Relaxed point defects in Mg2HgTe3 (Cc)

Each is one defect in a periodic cell, named by the atoms that it adds and removes. Nearby atoms may have rearranged, and its site needn't be the most stable one. Unless it was free, the lattice is the bulk crystal's, which may come from another functional.

One interstitial P atom (Hg8Mg16PTe24, charge +3), loosely relaxed in HSE06:
49
Lattice="6.6228 -6.8543 -7.4737 6.6228 6.8543 -7.4737 9.2107 -6.8543 7.4803" pbc="T T T"
Mg 11.684 -1.373 -10.905
Te 14.538 -0.953 -10.522
Te 10.59 1.056 -10.288
Te 10.5 -3.668 -10.076
Mg 14.54 -5.631 -7.49
Mg 10.564 1.03 -7.536
Mg 6.699 3.489 -7.449
Mg 10.413 -3.419 -7.307
Hg 14.434 -1.096 -6.901
Te 13.162 1.303 -6.61
Te 9.269 3.261 -6.554
Te 9.108 -5.991 -6.521
Te 13.089 -3.483 -6.493
Te 9.207 -1.129 -6.493
Te 17.108 -5.516 -6.443
Te 21.399 -7.816 -6.304
P 7.162 -6.385 -4.963
Mg 13.277 -8.124 -3.863
Mg 5.355 -3.683 -3.906
Hg 13.092 1.224 -3.773
Mg 9.259 3.491 -3.832
Mg 13.321 -3.398 -3.716
Mg 9.297 -0.992 -3.75
Hg 5.395 1.016 -3.704
Hg 17.065 -5.682 -3.565
Hg 9.691 -5.167 -3.175
Te 4.056 -1.335 -2.974
Te 11.821 -10.197 -2.818
Te 15.836 -8.06 -2.822
Te 7.882 -3.229 -2.774
Te 11.92 -1.158 -2.833
Te 8.014 1.256 -2.771
Te 12.245 -5.776 -2.729
Te 15.884 -3.281 -2.737
Mg 15.812 -12.399 -0.393
Hg 4.073 -1.529 -0.212
Mg 11.907 -10.272 -0.067
Hg 11.322 -0.97 -0.134
Hg 15.756 -7.898 0.001
Mg 11.93 -5.709 0.048
Mg 7.996 -3.338 0.032
Te 14.518 -10.314 0.831
Te 10.576 -8.003 0.851
Te 10.618 -3.434 0.937
Te 6.624 -1.077 0.87
Te 14.522 -5.584 0.968
Mg 10.637 -8.004 3.633
Mg 10.582 -3.422 3.723
Te 9.228 -5.737 4.409

One interstitial P atom (Hg8Mg16PTe24, charge +2, atomic moments summing to 0.5 μB), relaxed in HSE06:
49
Lattice="6.6228 -6.8543 -7.4737 6.6228 6.8543 -7.4737 9.2107 -6.8543 7.4803" pbc="T T T"
Mg 11.71 -1.3 -11.048
Te 14.539 -1.05 -10.352
Te 10.585 1.081 -10.266
Te 10.528 -3.588 -10.146
Mg 14.542 -5.673 -7.492
Mg 10.542 1.109 -7.506
Mg 6.622 3.487 -7.466
Mg 10.477 -3.366 -7.379
Hg 14.461 -1.061 -7.117
Te 13.159 1.306 -6.584
Te 9.216 -5.889 -6.514
Te 17.125 -5.55 -6.484
Te 13.137 -3.457 -6.541
Te 9.232 -1.105 -6.494
Te 9.212 3.337 -6.531
P 7.246 -6.559 -4.993
Mg 5.404 -3.683 -3.875
Mg 13.257 -8.066 -3.817
Mg 13.29 -3.367 -3.757
Mg 9.261 3.473 -3.785
Mg 9.297 -1.016 -3.736
Hg 5.341 1.01 -3.69
Hg 13.131 1.19 -3.747
Hg 17.08 -5.67 -3.622
Hg 9.554 -5.358 -3.336
Te 4.043 -1.349 -2.941
Te 11.847 -10.205 -2.812
Te 15.842 -8.043 -2.824
Te 7.921 -3.251 -2.757
Te 15.857 -3.3 -2.757
Te 11.913 -1.155 -2.802
Te 7.989 1.226 -2.777
Te 12.168 -5.721 -2.748
Mg 15.793 -12.465 -0.264
Hg 4.003 -1.397 -0.157
Mg 11.903 -10.259 -0.052
Hg 15.769 -7.911 0.002
Mg 11.912 -5.69 0.032
Mg 7.984 -3.331 0.034
Hg 11.633 -1.003 -0.004
Te 14.517 -10.308 0.857
Te 10.588 -7.984 0.877
Te 10.599 -3.429 0.95
Te 6.609 -1.089 0.902
Te 14.506 -5.611 0.965
Te 14.564 -1.045 1.03
Mg 10.626 -8.003 3.662
Mg 10.568 -3.427 3.73
Te 9.252 -5.738 4.507

One interstitial P atom (Hg8Mg16PTe24, charge +1), relaxed in HSE06:
49
Lattice="6.6228 -6.8543 -7.4737 6.6228 6.8543 -7.4737 9.2107 -6.8543 7.4803" pbc="T T T"
Mg 11.602 -1.507 -11.839
P 12.843 0.552 -11.33
Mg 15.739 -3.179 -11.222
Te 10.615 -3.478 -10.266
Te 10.613 0.999 -10.165
Te 14.625 -0.715 -10.086
Mg 14.571 -5.678 -7.546
Mg 10.603 -3.378 -7.466
Mg 6.607 -5.82 -7.389
Hg 6.569 -1.232 -7.379
Mg 10.62 1.194 -7.346
Hg 14.453 -0.998 -7.122
Te 17.221 -5.739 -6.703
Te 13.236 -3.444 -6.554
Te 9.288 -1.109 -6.583
Te 9.26 -5.629 -6.508
Te 9.245 3.463 -6.508
Hg 16.877 -5.931 -3.957
Mg 13.242 -8.006 -3.782
Mg 13.409 -3.356 -3.779
Mg 9.276 -0.932 -3.835
Hg 9.598 -5.345 -3.692
Mg 5.527 -3.635 -3.683
Hg 5.309 1.01 -3.704
Hg 13.204 1.322 -3.563
Te 11.913 -1.13 -3.03
Te 16.046 -3.459 -2.907
Te 15.831 -8.195 -2.778
Te 12.191 -5.635 -2.775
Te 4.066 -1.323 -2.829
Te 7.985 1.31 -2.835
Te 11.754 -10.103 -2.746
Te 8.094 -3.175 -2.746
Hg 11.687 -1.284 -0.264
Mg 15.937 -3.61 -0.149
Mg 11.889 -10.229 0.035
Mg 11.92 -5.72 -0.021
Mg 7.973 -3.307 0.007
Hg 3.944 -1.07 -0.015
Te 14.46 -1.371 0.444
Te 14.525 -5.728 0.928
Te 6.639 -1.058 0.931
Te 14.483 -10.414 1.002
Te 10.595 -7.955 0.96
Te 6.587 -5.481 1.03
Te 10.553 -3.52 0.959
Mg 10.658 -7.954 3.734
Mg 10.602 -3.534 3.739
Te 9.282 -5.736 4.751

One interstitial P atom (Hg8Mg16PTe24, atomic moments summing to 0.5 μB), relaxed in HSE06:
49
Lattice="6.6228 -6.8543 -7.4737 6.6228 6.8543 -7.4737 9.2107 -6.8543 7.4803" pbc="T T T"
P 14.655 -1.029 -11.567
Mg 12.015 -1.199 -11.489
Te 10.588 -3.362 -10.427
Te 10.755 1.058 -10.397
Te 14.098 -1.996 -9.424
Mg 6.71 -5.699 -7.565
Mg 10.741 -3.355 -7.639
Mg 10.667 1.064 -7.623
Mg 14.562 -5.66 -7.548
Mg 6.725 3.447 -7.538
Hg 14.743 -0.965 -6.862
Te 9.343 -5.549 -6.721
Te 9.371 3.345 -6.697
Te 17.182 -5.64 -6.609
Te 9.344 -1.159 -6.637
Te 13.21 1.293 -6.49
Te 13.245 -3.481 -6.395
Mg 9.266 -1.192 -3.861
Mg 9.25 3.424 -3.931
Mg 13.254 -7.933 -3.812
Hg 9.304 -5.774 -3.761
Hg 17.255 -5.727 -3.763
Mg 5.365 -3.463 -3.816
Hg 5.329 1.15 -3.755
Mg 13.268 -3.454 -3.644
Hg 13.098 1.254 -3.626
Te 15.87 -8.026 -2.888
Te 11.871 -1.17 -2.904
Te 8.039 1.106 -2.88
Te 11.808 -10.1 -2.807
Te 11.939 -5.716 -2.762
Te 7.972 -3.436 -2.848
Te 15.92 -3.407 -2.826
Te 4.07 -1.203 -2.849
Hg 15.85 -7.999 -0.053
Mg 7.962 -3.373 -0.066
Hg 11.816 -1.114 -0.081
Mg 11.93 -10.269 -0.034
Mg 11.958 -5.663 0.007
Hg 3.972 -1.066 -0.002
Te 14.532 -1.13 0.715
Te 14.551 -10.331 0.882
Te 14.592 -5.652 0.872
Te 10.557 -3.451 0.894
Te 6.681 -1.098 0.892
Te 10.821 -7.964 1.088
Mg 10.544 -3.452 3.668
Mg 10.633 -7.964 3.847
Te 9.222 -5.696 4.62

One interstitial P atom (Hg8Mg16PTe24, charge -1), relaxed in HSE06:
49
Lattice="6.6228 -6.8543 -7.4737 6.6228 6.8543 -7.4737 9.2107 -6.8543 7.4803" pbc="T T T"
P 14.668 -1.13 -11.573
Mg 12.147 -1.157 -11.426
Te 10.595 -3.352 -10.484
Te 10.752 1.068 -10.437
Te 14.041 -2.07 -9.327
Mg 10.809 -3.382 -7.7
Mg 10.719 1.026 -7.671
Mg 14.546 -5.581 -7.623
Mg 6.725 -5.732 -7.535
Mg 6.762 3.448 -7.51
Hg 14.752 -0.892 -6.942
Te 9.36 -5.544 -6.724
Te 9.374 -1.197 -6.689
Te 9.407 3.257 -6.701
Te 17.168 -5.635 -6.639
Te 13.244 -3.486 -6.335
Mg 9.275 -1.198 -3.913
Mg 9.247 3.531 -3.886
Mg 13.232 -7.892 -3.822
Hg 17.247 -5.719 -3.794
Mg 5.352 -3.436 -3.816
Hg 5.343 1.147 -3.756
Hg 9.113 -5.808 -3.724
Mg 13.251 -3.5 -3.602
Hg 13.093 1.254 -3.584
Te 8.069 1.1 -2.954
Te 15.864 -8.027 -2.917
Te 11.866 -1.186 -2.911
Te 11.834 -10.084 -2.789
Te 11.858 -5.726 -2.758
Te 7.953 -3.397 -2.831
Te 15.918 -3.412 -2.808
Te 4.066 -1.191 -2.825
Hg 15.867 -8.001 -0.078
Hg 11.835 -1.116 -0.084
Mg 11.928 -10.248 -0.021
Mg 11.964 -5.673 -0.005
Mg 7.936 -3.332 -0.043
Hg 3.923 -1.119 0.063
Te 14.522 -1.15 0.739
Te 14.563 -10.334 0.878
Te 14.602 -5.662 0.856
Te 10.546 -3.456 0.88
Te 6.681 -1.037 0.877
Te 6.586 -5.519 1.028
Te 10.822 -7.95 1.113
Mg 10.548 -3.464 3.655
Mg 10.634 -7.967 3.863
Te 9.226 -5.697 4.64

One interstitial P atom (Hg8Mg16PTe24, charge -3), relaxed in HSE06:
49
Lattice="6.6228 -6.8543 -7.4737 6.6228 6.8543 -7.4737 9.2107 -6.8543 7.4803" pbc="T T T"
Mg 12.389 -0.763 -11.409
Mg 15.72 -3.388 -11.037
Te 10.754 -2.956 -10.497
Te 10.605 1.198 -10.207
Te 14.674 -1.197 -9.831
Te 9.717 -5.672 -7.874
Mg 10.661 -3.14 -7.69
Mg 14.414 -5.752 -7.463
Mg 6.899 -5.64 -7.515
Mg 18.41 -3.395 -7.456
Mg 10.469 1.168 -7.424
Hg 14.534 -1.416 -7.124
Te 17.035 -5.645 -6.55
Te 9.148 -1.111 -6.515
Te 13.112 1.099 -6.521
Te 9.096 3.395 -6.406
Te 13.04 -3.604 -6.297
P 7.416 -6.185 -5.167
Mg 6.053 -4.259 -4.193
Hg 9.481 -5.743 -3.988
Mg 17.291 -10.199 -3.67
Mg 13.182 -8.006 -3.663
Hg 17.16 -5.629 -3.701
Mg 9.083 -1.025 -3.704
Hg 13.251 1.21 -3.7
Mg 13.17 -3.333 -3.559
Te 4.237 -1.67 -3.041
Hg 4.709 1.106 -3.036
Te 11.745 -1.069 -2.869
Te 11.789 -10.232 -2.767
Te 15.823 -7.978 -2.809
Te 11.95 -5.692 -2.713
Te 15.827 -3.296 -2.729
Te 7.746 1.195 -2.739
Te 8.082 -3.275 -2.578
Hg 4.021 -1.493 -0.211
Hg 11.702 -1.206 -0.01
Hg 15.581 -7.821 0.056
Mg 11.832 -5.712 0.084
Mg 7.825 -3.474 0.1
Mg 15.672 -3.324 0.062
Te 14.437 -10.307 0.709
Te 14.348 -0.993 0.738
Te 10.433 -3.503 1.031
Te 10.63 -7.99 1.148
Te 14.394 -5.548 1.087
Te 6.582 -1.196 1.052
Mg 10.78 -7.974 3.922
Te 9.315 -5.666 4.626

One interstitial P atom (Hg8Mg16PTe24, charge -2, atomic moments summing to 0.5 μB), relaxed in HSE06:
49
Lattice="6.6228 -6.8543 -7.4737 6.6228 6.8543 -7.4737 9.2107 -6.8543 7.4803" pbc="T T T"
Mg 12.332 -0.889 -11.43
Mg 15.757 -3.355 -11.087
Te 10.718 -3.072 -10.409
Te 10.684 1.186 -10.294
Te 14.612 -1.201 -9.865
Te 9.407 -5.635 -7.582
Mg 10.62 -3.204 -7.607
Mg 14.434 -5.739 -7.478
Mg 10.501 1.197 -7.504
Mg 18.4 -3.37 -7.439
Hg 14.425 -1.338 -7.132
Te 17.053 -5.642 -6.563
Te 9.198 -1.071 -6.524
Te 13.103 1.152 -6.521
Te 9.157 3.422 -6.449
Te 13.046 -3.609 -6.301
P 7.635 -6.349 -5.19
Mg 6.211 -4.407 -4.261
Hg 9.522 -5.696 -3.803
Mg 13.198 -7.979 -3.683
Hg 17.212 -5.657 -3.727
Mg 9.131 -1.011 -3.72
Hg 13.192 1.245 -3.705
Mg 17.243 -10.235 -3.624
Mg 13.218 -3.335 -3.561
Hg 4.87 1.13 -3.356
Te 4.201 -1.53 -3.029
Te 11.779 -1.082 -2.856
Te 15.838 -7.97 -2.802
Te 7.816 1.217 -2.759
Te 11.797 -10.184 -2.749
Te 15.873 -3.331 -2.74
Te 12.009 -5.673 -2.65
Te 8.08 -3.259 -2.595
Hg 3.966 -1.352 -0.233
Mg 15.825 -12.547 -0.026
Mg 15.747 -3.37 0.04
Hg 11.653 -1.193 -0.02
Hg 15.672 -7.856 0.056
Mg 11.809 -5.716 0.135
Mg 7.827 -3.426 0.104
Te 14.421 -10.278 0.798
Te 14.329 -1.108 0.772
Te 14.417 -5.581 1.05
Te 6.546 -1.149 1.027
Te 10.555 -7.988 1.125
Te 10.43 -3.486 1.062
Mg 10.729 -7.953 3.9
Te 9.241 -5.683 4.638
